Relaxed structures from a DFT study of SiF2 adsorbed on bare NiSi(010), in the setting Pnma, whose b is the shortest axis

They can include metastable forms and reference structures, such as a clean host or a free molecule. Learned potentials proposed many of the starting structures, and made any amorphous part.

A slab (F2Ni40Si41), relaxed in r2SCAN+rVV10 with the first 32 atoms held:
83
Lattice="10.1792 0 0 0 11.0949 0 0 0 24" pbc="T T F"
Si 4.181 0.468 5
Si 9.271 0.468 5
Si 1.636 2.305 5
Si 6.726 2.305 5
Ni 5.048 3.819 5
Ni 10.138 3.819 5
Ni 2.503 4.502 5
Ni 7.593 4.502 5
Si 4.181 6.016 5
Si 9.271 6.016 5
Si 1.636 7.853 5
Si 6.726 7.853 5
Ni 5.048 9.367 5
Ni 10.138 9.367 5
Ni 2.503 10.049 5
Ni 7.593 10.049 5
Ni 2.586 1.046 6.674
Ni 7.676 1.046 6.674
Ni 0.041 1.728 6.674
Ni 5.131 1.728 6.674
Si 3.453 3.242 6.674
Si 8.543 3.242 6.674
Si 0.908 5.079 6.674
Si 5.998 5.079 6.674
Ni 2.586 6.593 6.674
Ni 7.676 6.593 6.674
Ni 0.041 7.276 6.674
Ni 5.131 7.276 6.674
Si 3.453 8.79 6.674
Si 8.543 8.79 6.674
Si 0.908 10.627 6.674
Si 5.998 10.627 6.674
Si 4.184 5.856 8.204
Si 9.265 5.861 8.203
Si 1.633 8.014 8.196
Si 6.726 8.012 8.209
Ni 2.488 10.133 8.344
Si 4.178 0.554 8.404
Si 9.266 0.572 8.438
Si 1.614 2.226 8.394
Si 6.713 2.212 8.42
Ni 5.026 3.727 8.39
Ni 10.117 3.732 8.374
Ni 2.468 4.412 8.352
Ni 7.561 4.406 8.363
Ni 5.02 9.47 8.377
Ni 10.103 9.461 8.353
Ni 7.576 10.144 8.378
Ni 2.586 6.616 9.628
Ni 0.039 7.259 9.644
Ni 7.676 6.61 9.66
Ni 5.13 7.263 9.65
Si 0.888 5.154 9.92
Si 5.971 5.164 9.93
Si 3.424 8.717 9.916
Si 8.517 8.715 9.918
Ni 2.563 1.062 10.108
Ni 7.641 1.09 10.233
Ni 5.078 1.693 10.214
Si 3.409 3.284 10.166
Si 8.617 3.299 10.17
Si 0.97 10.55 10.152
Si 5.976 10.594 10.198
Ni 0.036 1.668 10.272
Ni 2.453 4.942 11.522
Ni 7.587 4.898 11.498
Ni 10.117 8.95 11.5
Ni 4.991 8.973 11.521
Si 9.246 0.027 11.614
Si 6.67 2.753 11.573
Ni 4.947 4.142 11.571
Ni 10.115 4.142 11.616
Si 4.269 6.385 11.594
Si 9.388 6.368 11.599
Si 1.709 7.419 11.602
Si 6.802 7.506 11.584
Ni 2.424 9.654 11.611
Ni 7.517 9.729 11.581
Si 4.092 0.096 11.739
Si 1.663 2.66 11.781
Si 2.988 1.436 13.333
F 2.091 0.506 14.273
F 3.834 2.346 14.331

A slab (F2Ni40Si41), relaxed in r2SCAN+rVV10 with the first 32 atoms held:
83
Lattice="10.1792 0 0 0 11.0949 0 0 0 24" pbc="T T F"
Si 4.181 0.468 5
Si 9.271 0.468 5
Si 1.636 2.305 5
Si 6.726 2.305 5
Ni 5.048 3.819 5
Ni 10.138 3.819 5
Ni 2.503 4.502 5
Ni 7.593 4.502 5
Si 4.181 6.016 5
Si 9.271 6.016 5
Si 1.636 7.853 5
Si 6.726 7.853 5
Ni 5.048 9.367 5
Ni 10.138 9.367 5
Ni 2.503 10.049 5
Ni 7.593 10.049 5
Ni 2.586 1.046 6.674
Ni 7.676 1.046 6.674
Ni 0.041 1.728 6.674
Ni 5.131 1.728 6.674
Si 3.453 3.242 6.674
Si 8.543 3.242 6.674
Si 0.908 5.079 6.674
Si 5.998 5.079 6.674
Ni 2.586 6.593 6.674
Ni 7.676 6.593 6.674
Ni 0.041 7.276 6.674
Ni 5.131 7.276 6.674
Si 3.453 8.79 6.674
Si 8.543 8.79 6.674
Si 0.908 10.627 6.674
Si 5.998 10.627 6.674
Si 9.239 0.425 8.295
Ni 10.155 3.8 8.326
Ni 2.503 4.49 8.335
Ni 7.579 4.517 8.312
Si 4.191 5.992 8.336
Si 9.298 5.994 8.324
Si 1.605 7.849 8.33
Si 6.693 7.88 8.31
Ni 10.121 9.347 8.345
Si 4.129 0.522 8.397
Si 1.661 2.288 8.352
Si 6.726 2.302 8.368
Ni 5.043 3.811 8.376
Ni 5.031 9.404 8.377
Ni 2.483 10.052 8.354
Ni 7.562 10.057 8.353
Ni 0.036 1.638 9.89
Si 8.614 3.269 9.904
Ni 2.567 6.579 9.947
Ni 7.681 6.587 9.879
Si 0.871 5.057 10.003
Ni 5.136 7.247 9.997
Si 3.437 8.736 9.978
Si 8.547 8.742 9.975
Si 6.009 10.716 10.034
Ni 2.513 1.12 10.131
Ni 7.708 1.129 10.089
Ni 5.11 1.764 10.11
Si 3.41 3.259 10.072
Si 6.037 5.077 10.061
Ni 0.039 7.181 10.055
Si 0.869 10.586 10.07
Si 1.09 2.798 11.524
Ni 2.413 4.588 11.518
Ni 7.849 4.631 11.517
Ni 5.023 9.342 11.481
Ni 2.458 9.983 11.513
Ni 7.543 10.027 11.474
Si 4.137 0.326 11.597
Ni 4.97 3.892 11.577
Ni 10.059 9.172 11.612
Si 9.318 0.272 11.733
Si 6.744 2.562 11.678
Si 4.181 6.015 11.656
Si 1.757 7.854 11.668
Si 6.747 7.91 11.665
Si 8.807 6.756 11.934
Ni 9.039 2.477 11.999
Si 9.24 4.344 13.264
F 0.488 4.933 13.711
F 8.453 4.346 14.646

A slab (F2Ni40Si41), relaxed in r2SCAN+rVV10 with the first 32 atoms held:
83
Lattice="10.1792 0 0 0 11.0949 0 0 0 24" pbc="T T F"
Si 4.181 0.468 5
Si 9.271 0.468 5
Si 1.636 2.305 5
Si 6.726 2.305 5
Ni 5.048 3.819 5
Ni 10.138 3.819 5
Ni 2.503 4.502 5
Ni 7.593 4.502 5
Si 4.181 6.016 5
Si 9.271 6.016 5
Si 1.636 7.853 5
Si 6.726 7.853 5
Ni 5.048 9.367 5
Ni 10.138 9.367 5
Ni 2.503 10.049 5
Ni 7.593 10.049 5
Ni 2.586 1.046 6.674
Ni 7.676 1.046 6.674
Ni 0.041 1.728 6.674
Ni 5.131 1.728 6.674
Si 3.453 3.242 6.674
Si 8.543 3.242 6.674
Si 0.908 5.079 6.674
Si 5.998 5.079 6.674
Ni 2.586 6.593 6.674
Ni 7.676 6.593 6.674
Ni 0.041 7.276 6.674
Ni 5.131 7.276 6.674
Si 3.453 8.79 6.674
Si 8.543 8.79 6.674
Si 0.908 10.627 6.674
Si 5.998 10.627 6.674
Ni 5.036 3.78 8.333
Si 4.172 5.947 8.281
Si 9.259 5.96 8.284
Si 1.638 7.909 8.283
Si 6.723 7.915 8.293
Ni 10.122 9.399 8.331
Ni 2.493 10.083 8.348
Si 4.17 0.492 8.356
Si 9.269 0.502 8.382
Si 1.63 2.259 8.38
Si 6.735 2.279 8.355
Ni 10.136 3.781 8.361
Ni 2.486 4.452 8.369
Ni 7.579 4.469 8.353
Ni 5.032 9.408 8.367
Ni 7.577 10.092 8.353
Ni 0.037 7.28 9.85
Ni 2.593 6.6 9.892
Ni 7.673 6.613 9.894
Ni 5.126 7.266 9.863
Ni 5.155 1.723 10.001
Si 8.544 3.216 10.044
Si 0.9 5.136 9.968
Si 5.986 5.103 9.969
Si 3.423 8.742 9.974
Si 8.527 8.764 9.967
Ni 2.586 1.056 10.1
Ni 7.665 1.066 10.101
Ni 0.042 1.685 10.146
Si 3.477 3.218 10.097
Si 0.944 10.595 10.066
Si 5.972 10.663 10.091
Ni 10.079 3.953 11.514
Ni 2.463 4.62 11.505
Ni 7.601 4.627 11.471
Ni 4.998 9.237 11.488
Ni 10.105 9.214 11.525
Ni 7.532 9.933 11.55
Si 9.266 0.228 11.609
Ni 5.021 3.89 11.609
Si 4.248 6.024 11.562
Si 9.332 6.12 11.616
Si 1.65 7.733 11.648
Si 6.738 7.796 11.599
Ni 2.45 9.886 11.576
Si 4.161 0.275 11.717
Si 1.603 2.475 11.696
Si 6.865 2.493 11.797
Si 4.928 2.079 12.979
F 1.791 1.86 13.177
F 4.722 2.176 14.557

A slab (F2Ni40Si41), relaxed in r2SCAN+rVV10 with the first 32 atoms held:
83
Lattice="10.1792 0 0 0 11.0949 0 0 0 24" pbc="T T F"
Si 4.181 0.468 5
Si 9.271 0.468 5
Si 1.636 2.305 5
Si 6.726 2.305 5
Ni 5.048 3.819 5
Ni 10.138 3.819 5
Ni 2.503 4.502 5
Ni 7.593 4.502 5
Si 4.181 6.016 5
Si 9.271 6.016 5
Si 1.636 7.853 5
Si 6.726 7.853 5
Ni 5.048 9.367 5
Ni 10.138 9.367 5
Ni 2.503 10.049 5
Ni 7.593 10.049 5
Ni 2.586 1.046 6.674
Ni 7.676 1.046 6.674
Ni 0.041 1.728 6.674
Ni 5.131 1.728 6.674
Si 3.453 3.242 6.674
Si 8.543 3.242 6.674
Si 0.908 5.079 6.674
Si 5.998 5.079 6.674
Ni 2.586 6.593 6.674
Ni 7.676 6.593 6.674
Ni 0.041 7.276 6.674
Ni 5.131 7.276 6.674
Si 3.453 8.79 6.674
Si 8.543 8.79 6.674
Si 0.908 10.627 6.674
Si 5.998 10.627 6.674
Si 4.185 5.889 8.217
Si 9.262 5.88 8.23
Si 1.639 7.979 8.227
Si 6.726 7.987 8.231
Ni 2.466 4.443 8.308
Si 4.179 0.54 8.394
Si 9.27 0.551 8.423
Si 1.613 2.235 8.389
Si 6.721 2.227 8.402
Ni 5.034 3.742 8.377
Ni 10.118 3.742 8.388
Ni 7.567 4.408 8.389
Ni 10.114 9.442 8.355
Ni 5.022 9.456 8.38
Ni 2.493 10.121 8.35
Ni 7.575 10.132 8.376
Ni 2.601 6.607 9.699
Ni 7.669 6.606 9.72
Ni 0.043 7.25 9.708
Ni 5.129 7.265 9.715
Si 0.923 5.13 9.949
Si 5.958 5.133 9.948
Si 3.418 8.719 9.938
Si 8.514 8.715 9.927
Ni 2.589 1.08 10.112
Si 3.41 3.308 10.068
Si 0.993 10.562 10.136
Ni 7.643 1.085 10.183
Ni 0.043 1.666 10.249
Ni 5.109 1.708 10.164
Si 8.578 3.253 10.172
Si 5.963 10.631 10.177
Ni 7.57 4.807 11.482
Ni 10.123 9.013 11.489
Ni 4.991 9.07 11.512
Si 9.249 0.042 11.571
Ni 4.937 3.952 11.617
Ni 10.13 4.06 11.594
Ni 2.493 4.896 11.57
Si 4.35 6.227 11.597
Si 9.367 6.264 11.593
Si 1.683 7.454 11.626
Si 6.766 7.567 11.595
Ni 2.431 9.691 11.626
Ni 7.508 9.77 11.565
Si 4.087 0.144 11.79
Si 1.702 2.624 11.754
Si 6.734 2.645 11.777
Si 3.839 2.276 12.819
F 7.058 1.935 13.185
F 3.985 2.413 14.407

A slab (F2Ni40Si41), relaxed in rev-vdW-DF2 with the first 32 atoms held:
83
Lattice="10.2708 0 0 0 11.1947 0 0 0 24.216" pbc="T T F"
Si 4.219 0.472 5.045
Si 9.354 0.472 5.045
Si 1.651 2.326 5.045
Si 6.787 2.326 5.045
Ni 5.093 3.853 5.045
Ni 10.229 3.853 5.045
Ni 2.526 4.543 5.045
Ni 7.661 4.543 5.045
Si 4.219 6.07 5.045
Si 9.354 6.07 5.045
Si 1.651 7.924 5.045
Si 6.787 7.924 5.045
Ni 5.093 9.451 5.045
Ni 10.229 9.451 5.045
Ni 2.526 10.139 5.045
Ni 7.661 10.139 5.045
Ni 2.609 1.055 6.734
Ni 7.745 1.055 6.734
Ni 0.041 1.744 6.734
Ni 5.177 1.744 6.734
Si 3.484 3.271 6.734
Si 8.62 3.271 6.734
Si 0.916 5.125 6.734
Si 6.052 5.125 6.734
Ni 2.609 6.652 6.734
Ni 7.745 6.652 6.734
Ni 0.041 7.341 6.734
Ni 5.177 7.341 6.734
Si 3.484 8.869 6.734
Si 8.62 8.869 6.734
Si 0.916 10.723 6.734
Si 6.052 10.723 6.734
Si 1.631 7.999 8.34
Si 4.208 0.511 8.442
Si 1.62 2.285 8.439
Ni 5.074 3.811 8.439
Ni 10.213 3.815 8.422
Ni 2.505 4.494 8.427
Ni 7.639 4.504 8.411
Si 4.212 5.995 8.354
Si 9.325 6.011 8.351
Si 6.777 7.986 8.363
Ni 5.08 9.499 8.439
Ni 10.203 9.498 8.41
Ni 2.513 10.178 8.404
Ni 7.651 10.184 8.415
Si 9.342 0.529 8.465
Si 6.763 2.285 8.451
Ni 2.602 6.674 9.905
Ni 0.027 7.336 9.923
Ni 5.178 7.323 9.947
Si 0.895 5.176 10.033
Ni 7.746 6.679 9.974
Si 3.471 8.822 10.036
Ni 2.599 1.058 10.13
Si 6.063 5.16 10.061
Si 8.61 8.85 10.051
Ni 7.737 1.092 10.198
Ni 0.046 1.705 10.25
Ni 5.151 1.715 10.205
Si 3.456 3.258 10.186
Si 8.664 3.291 10.153
Si 0.948 10.694 10.154
Si 6.067 10.73 10.173
Ni 5.034 3.987 11.641
Ni 2.466 4.742 11.594
Ni 7.665 4.693 11.622
Ni 5.046 9.315 11.592
Ni 10.202 9.285 11.618
Si 6.775 2.575 11.716
Ni 10.197 4.014 11.663
Si 4.254 6.158 11.706
Si 9.428 6.189 11.748
Si 1.663 7.749 11.726
Si 6.809 7.851 11.725
Ni 2.464 9.933 11.653
Ni 7.611 10.012 11.667
Si 9.352 0.234 11.753
Si 4.178 0.259 11.805
Si 1.659 2.546 11.835
Si 2.987 1.44 13.464
F 2.142 0.409 14.376
F 3.736 2.398 14.517

A slab (F2Ni40Si41), relaxed in vdW-DF2 with the first 32 atoms held:
83
Lattice="10.5823 0 0 0 11.5342 0 0 0 24.9504" pbc="T T F"
Si 4.347 0.486 5.198
Si 9.638 0.486 5.198
Si 1.701 2.396 5.198
Si 6.992 2.396 5.198
Ni 5.248 3.97 5.198
Ni 10.54 3.97 5.198
Ni 2.602 4.68 5.198
Ni 7.894 4.68 5.198
Si 4.347 6.254 5.198
Si 9.638 6.254 5.198
Si 1.701 8.164 5.198
Si 6.992 8.164 5.198
Ni 5.248 9.738 5.198
Ni 10.54 9.738 5.198
Ni 2.602 10.447 5.198
Ni 7.894 10.447 5.198
Ni 2.688 1.087 6.938
Ni 7.98 1.087 6.938
Ni 0.043 1.796 6.938
Ni 5.334 1.796 6.938
Si 3.59 3.37 6.938
Si 8.881 3.37 6.938
Si 0.944 5.28 6.938
Si 6.236 5.28 6.938
Ni 2.688 6.854 6.938
Ni 7.98 6.854 6.938
Ni 0.043 7.564 6.938
Ni 5.334 7.564 6.938
Si 3.59 9.138 6.938
Si 8.881 9.138 6.938
Si 0.944 11.048 6.938
Si 6.236 11.048 6.938
Si 4.316 6.211 8.633
Si 9.589 6.226 8.626
Si 1.661 8.207 8.62
Si 6.964 8.203 8.636
Ni 2.606 10.431 8.646
Ni 7.906 10.44 8.647
Si 4.324 0.477 8.656
Si 9.623 0.495 8.676
Si 1.66 2.404 8.65
Si 6.954 2.408 8.656
Ni 5.251 3.987 8.677
Ni 10.541 3.985 8.662
Ni 2.604 4.631 8.689
Ni 7.893 4.643 8.654
Ni 5.257 9.786 8.692
Ni 10.533 9.781 8.657
Si 0.918 5.357 10.349
Ni 2.649 6.902 10.309
Ni 5.312 7.521 10.342
Ni 10.573 7.532 10.319
Si 3.594 9.064 10.342
Ni 2.667 1.107 10.352
Ni 7.97 1.15 10.393
Ni 5.309 1.737 10.435
Si 3.581 3.276 10.435
Si 8.927 3.332 10.4
Si 6.271 5.337 10.375
Ni 7.95 6.921 10.36
Si 8.884 9.108 10.371
Si 0.966 11.087 10.395
Si 6.278 11.112 10.411
Ni 0.033 1.733 10.488
Ni 2.554 4.729 11.821
Ni 5.228 4.018 11.884
Ni 10.52 4.05 11.922
Ni 7.9 4.69 11.898
Ni 5.203 9.749 11.855
Ni 10.512 9.73 11.895
Ni 2.556 10.328 11.877
Ni 7.866 10.405 11.932
Si 6.987 2.561 12.049
Si 4.328 6.155 12.013
Si 1.647 8.198 12.047
Si 4.282 0.34 12.124
Si 9.615 0.335 12.113
Si 1.698 2.568 12.15
Si 9.642 6.192 12.081
Si 6.958 8.271 12.06
Si 3.061 1.505 13.809
F 2.26 0.461 14.77
F 3.805 2.519 14.839

A slab (F2Ni40Si41), relaxed in rev-vdW-DF2 with the first 32 atoms held:
83
Lattice="10.2708 0 0 0 11.1947 0 0 0 24.216" pbc="T T F"
Si 4.219 0.472 5.045
Si 9.354 0.472 5.045
Si 1.651 2.326 5.045
Si 6.787 2.326 5.045
Ni 5.093 3.853 5.045
Ni 10.229 3.853 5.045
Ni 2.526 4.543 5.045
Ni 7.661 4.543 5.045
Si 4.219 6.07 5.045
Si 9.354 6.07 5.045
Si 1.651 7.924 5.045
Si 6.787 7.924 5.045
Ni 5.093 9.451 5.045
Ni 10.229 9.451 5.045
Ni 2.526 10.139 5.045
Ni 7.661 10.139 5.045
Ni 2.609 1.055 6.734
Ni 7.745 1.055 6.734
Ni 0.041 1.744 6.734
Ni 5.177 1.744 6.734
Si 3.484 3.271 6.734
Si 8.62 3.271 6.734
Si 0.916 5.125 6.734
Si 6.052 5.125 6.734
Ni 2.609 6.652 6.734
Ni 7.745 6.652 6.734
Ni 0.041 7.341 6.734
Ni 5.177 7.341 6.734
Si 3.484 8.869 6.734
Si 8.62 8.869 6.734
Si 0.916 10.723 6.734
Si 6.052 10.723 6.734
Si 4.208 0.492 8.426
Si 9.328 0.488 8.429
Si 1.624 2.304 8.419
Si 6.775 2.3 8.435
Ni 5.086 3.831 8.421
Ni 10.217 3.833 8.436
Ni 2.499 4.527 8.39
Ni 7.646 4.509 8.447
Si 4.185 6.038 8.365
Si 9.336 6.029 8.388
Si 1.637 7.935 8.392
Si 6.775 7.969 8.378
Ni 5.076 9.495 8.446
Ni 10.213 9.458 8.402
Ni 2.514 10.154 8.407
Ni 7.641 10.166 8.43
Ni 7.733 6.68 10.025
Ni 0.043 7.3 10.021
Ni 5.154 7.356 9.975
Ni 2.613 1.069 10.11
Ni 0.03 1.696 10.145
Si 3.474 3.26 10.061
Si 8.646 3.255 10.145
Si 0.974 5.103 10.125
Si 6.022 5.185 10.051
Ni 2.616 6.645 10.057
Si 3.449 8.841 10.07
Si 8.624 8.831 10.069
Si 0.948 10.699 10.106
Ni 7.725 1.095 10.181
Ni 5.182 1.726 10.151
Si 6.042 10.76 10.175
Ni 7.614 4.629 11.565
Ni 5.006 9.414 11.622
Ni 10.211 9.352 11.615
Ni 7.607 10.036 11.638
Si 9.359 0.255 11.697
Ni 5.034 3.911 11.671
Ni 10.209 3.895 11.664
Ni 2.586 4.518 11.716
Si 9.38 6.049 11.718
Si 4.289 6.097 11.72
Si 6.738 7.915 11.713
Ni 2.448 10.026 11.656
Si 1.615 2.38 11.792
Si 6.789 2.514 11.846
Si 1.662 7.868 11.769
Si 4.101 0.372 11.865
Si 3.782 2.509 12.958
F 7.028 1.774 13.279
F 3.79 2.656 14.565

A slab (F2Ni40Si41), relaxed in vdW-DF2 with the first 32 atoms held:
83
Lattice="10.5823 0 0 0 11.5342 0 0 0 24.9504" pbc="T T F"
Si 4.347 0.486 5.198
Si 9.638 0.486 5.198
Si 1.701 2.396 5.198
Si 6.992 2.396 5.198
Ni 5.248 3.97 5.198
Ni 10.54 3.97 5.198
Ni 2.602 4.68 5.198
Ni 7.894 4.68 5.198
Si 4.347 6.254 5.198
Si 9.638 6.254 5.198
Si 1.701 8.164 5.198
Si 6.992 8.164 5.198
Ni 5.248 9.738 5.198
Ni 10.54 9.738 5.198
Ni 2.602 10.447 5.198
Ni 7.894 10.447 5.198
Ni 2.688 1.087 6.938
Ni 7.98 1.087 6.938
Ni 0.043 1.796 6.938
Ni 5.334 1.796 6.938
Si 3.59 3.37 6.938
Si 8.881 3.37 6.938
Si 0.944 5.28 6.938
Si 6.236 5.28 6.938
Ni 2.688 6.854 6.938
Ni 7.98 6.854 6.938
Ni 0.043 7.564 6.938
Ni 5.334 7.564 6.938
Si 3.59 9.138 6.938
Si 8.881 9.138 6.938
Si 0.944 11.048 6.938
Si 6.236 11.048 6.938
Si 4.321 0.466 8.646
Si 9.604 0.47 8.649
Si 1.667 2.411 8.644
Ni 2.594 4.655 8.633
Si 4.303 6.229 8.622
Si 9.593 6.218 8.64
Si 1.666 8.174 8.646
Si 6.963 8.198 8.641
Si 6.967 2.406 8.654
Ni 5.259 3.992 8.669
Ni 10.546 3.991 8.682
Ni 7.894 4.627 8.71
Ni 5.252 9.789 8.703
Ni 10.54 9.761 8.653
Ni 2.605 10.421 8.657
Ni 7.898 10.427 8.668
Si 3.597 3.318 10.312
Ni 5.29 7.55 10.326
Ni 2.678 1.136 10.371
Ni 7.954 1.161 10.429
Ni 0.024 1.721 10.395
Ni 5.327 1.747 10.377
Si 8.938 3.312 10.419
Si 1.018 5.287 10.429
Si 6.195 5.352 10.387
Ni 2.67 6.879 10.379
Ni 7.931 6.903 10.374
Ni 0.012 7.485 10.356
Si 3.571 9.078 10.373
Si 8.894 9.064 10.372
Si 0.984 11.078 10.376
Si 6.254 11.131 10.437
Ni 7.857 4.691 11.833
Ni 10.553 3.985 11.937
Ni 10.535 9.711 11.877
Ni 5.169 9.801 11.897
Ni 2.537 10.359 11.914
Ni 7.866 10.38 11.898
Si 9.634 0.287 12.029
Ni 5.166 3.97 11.996
Ni 2.665 4.585 11.982
Si 9.625 6.124 12.046
Si 4.366 6.177 12.049
Si 6.907 8.281 12.049
Si 1.654 2.439 12.147
Si 6.978 2.584 12.145
Si 1.676 8.207 12.091
Si 4.188 0.407 12.186
Si 3.858 2.54 13.312
F 7.216 1.808 13.578
F 3.859 2.666 14.939
